Relaxed surfaces of Hf3ZrC2 (R-3m)

Miller indices refer to the conventional cell with roughly a = 6.5 Å, c = 16.0 Å. A slab's termination, or an adsorbate's site, needn't be the most stable one. Unless it was free, the lattice is the bulk crystal's, which may come from another functional.

A (01-12) slab (8 C, 12 Hf and 4 Zr atoms), relaxed in RPBE with the first 12 atoms held:
24
Lattice="6.6137 0 0 0 6.6319 0 0 0 22.1436" pbc="T T F"
C 4.964 1.642 6.242
C 4.964 4.99 6.242
Zr 3.421 0 6.43
Hf 6.484 0 6.445
Hf 3.423 3.316 6.407
Zr 6.545 3.316 6.381
Hf 4.985 1.742 8.581
C 0.018 3.316 8.646
C 3.325 3.316 8.646
Hf 4.985 4.89 8.581
Hf 1.665 1.742 8.711
Hf 1.665 4.89 8.711
Hf 0.104 0 11.026
Zr 3.294 0 11.006
C 1.679 1.65 10.978
Zr 0.088 3.316 10.965
Hf 3.232 3.316 10.957
C 1.679 4.982 10.978
Hf 4.992 1.52 13.203
Hf 1.697 1.553 13.213
Hf 1.697 5.079 13.213
Hf 4.992 5.112 13.203
C 0.027 0 13.393
C 3.362 0 13.415

A (01-12) slab with H added as an adsorbate (8 C, 1 H, 12 Hf and 4 Zr atoms), relaxed in RPBE with the first 12 atoms held:
25
Lattice="6.6137 0 0 0 6.6319 0 0 0 22.1436" pbc="T T F"
C 0.029 0 6.241
C 3.362 0 6.217
Hf 4.994 1.52 6.436
Hf 1.698 1.555 6.42
Hf 1.698 5.076 6.42
Hf 4.994 5.112 6.436
Hf 0.119 0 8.602
Zr 3.28 0 8.617
C 1.681 1.658 8.656
Zr 0.082 3.316 8.695
Hf 3.243 3.316 8.711
C 1.681 4.974 8.656
Hf 1.666 4.892 10.943
Hf 1.666 1.742 10.95
Hf 4.986 1.734 11.037
C 0.014 3.318 10.986
C 3.33 3.318 10.979
Hf 4.986 4.904 11.039
Zr 3.414 0.01 13.194
Hf 6.477 0.015 13.178
Hf 3.441 3.303 13.223
H 1.691 4.913 13.207
Zr 6.534 3.301 13.256
C 4.964 1.646 13.392
C 4.965 4.986 13.398

A (01-12) slab with H added as an adsorbate (8 C, 1 H, 12 Hf and 4 Zr atoms), relaxed in RPBE with the first 12 atoms held:
25
Lattice="6.6137 0 0 0 6.6319 0 0 0 22.1436" pbc="T T F"
C 4.964 1.642 6.242
C 4.964 4.99 6.242
Zr 3.421 0 6.43
Hf 6.484 0 6.445
Hf 3.423 3.316 6.407
Zr 6.545 3.316 6.381
Hf 4.985 1.742 8.581
C 0.018 3.316 8.646
C 3.325 3.316 8.646
Hf 4.985 4.89 8.581
Hf 1.665 1.742 8.711
Hf 1.665 4.89 8.711
Hf 0.104 0 11.023
Zr 3.294 0 11.001
C 1.679 1.654 10.972
Zr 0.076 3.316 10.958
Hf 3.242 3.316 10.953
C 1.679 4.978 10.972
Hf 1.713 1.538 13.213
Hf 4.981 1.516 13.186
H 0.101 3.316 13.247
Hf 1.713 5.093 13.213
Hf 4.981 5.116 13.186
C 0.035 0 13.403
C 3.356 0 13.416

A (01-12) slab with H added as an adsorbate (8 C, 1 H, 12 Hf and 4 Zr atoms), relaxed in RPBE with the first 12 atoms held:
25
Lattice="6.6137 0 0 0 6.6319 0 0 0 22.1436" pbc="T T F"
C 4.964 1.642 6.242
C 4.964 4.99 6.242
Zr 3.421 0 6.43
Hf 6.484 0 6.445
Hf 3.423 3.316 6.407
Zr 6.545 3.316 6.381
Hf 4.985 1.742 8.581
C 0.018 3.316 8.646
C 3.325 3.316 8.646
Hf 4.985 4.89 8.581
Hf 1.665 1.742 8.711
Hf 1.665 4.89 8.711
Hf 3.242 3.316 10.948
Hf 0.107 0 11.021
Zr 3.297 0 11.003
C 1.681 1.654 10.973
Zr 0.075 3.316 10.961
C 1.681 4.978 10.973
Hf 1.682 1.538 13.214
Hf 5.009 1.515 13.187
H 3.239 3.316 13.212
Hf 1.682 5.094 13.214
Hf 5.009 5.117 13.187
C 0.032 0 13.398
C 3.355 0 13.424
